Trigonal Ba3CaPt6Cu2 from first principles

This crystal was built from Ca2Pt3Cu (R-3m; itself a constructed crystal) by replacing 75% of the Ca by Ba in an ordered pattern.

Method
We optimised the atoms and lattice with plane-wave r2SCAN, keeping the symmetry. For comparison we relaxed it with PBEsol and the machine-learned potential SevenNet-0.

Computing times, on virtual CPUs of a shared AMD EPYC server
Method | k-points | One run
r2SCAN | 6×6×6 | 2.7 min on 1 CPU
PBEsol | 6×6×6 | 90 s on 1 CPU
SevenNet-0 | n/a | under 1 s on 1 CPU
One run is the wall time to compute the 12-atom cell from scratch, at fixed geometry with those k-points, plus any analysis of its bands, orbitals and charges, which differs between methods.

The density of states is a broadened average over interpolated bands, and can be 20% or more from the value at the Fermi level itself.

Properties
Property | Method and value
Formation energy (eV/atom) | r2SCAN gives −0.708, PBEsol gives −0.639, SevenNet-0 gives −0.647
Volume per atom (Å³) | r2SCAN gives 20.19, PBEsol gives 19.52, SevenNet-0 gives 20.82
Bulk modulus (GPa) | r2SCAN gives 104, PBEsol gives 112, SevenNet-0 gives 100
Density of states within 0.4 eV of E_F (states/eV per atom) | r2SCAN gives 0.39, PBEsol gives 0.42
Shear modulus (GPa) | r2SCAN gives 36, PBEsol gives 41, SevenNet-0 gives 28

It has no band gap in r2SCAN.

Stability
At 0 K, PBEsol finds no imaginary vibration at the zone centre. Its r2SCAN energy of mixing from Ca2Pt3Cu and Ba2Pt3Cu in the R-3m structure is +16 meV/atom.

Structure
data_Ba3CaPt6Cu2
_symmetry_space_group_name_H-M 'R3m'
_symmetry_Int_Tables_number 160
_cell_length_a 5.659
_cell_length_b 5.659
_cell_length_c 26.211
_cell_angle_alpha 90
_cell_angle_beta 90
_cell_angle_gamma 120
loop_
_atom_site_label
_atom_site_fract_x
_atom_site_fract_y
_atom_site_fract_z
Ba1 0 0 0.1871
Ba2 0 0 0.6882
Ba3 0 0 0.3136
Ca1 0 0 0.8125
Cu1 0 0 0.0004
Cu2 0 0 0.4992
Pt1 0.1658 0.3315 0.0859
Pt2 0.502 0.004 0.2471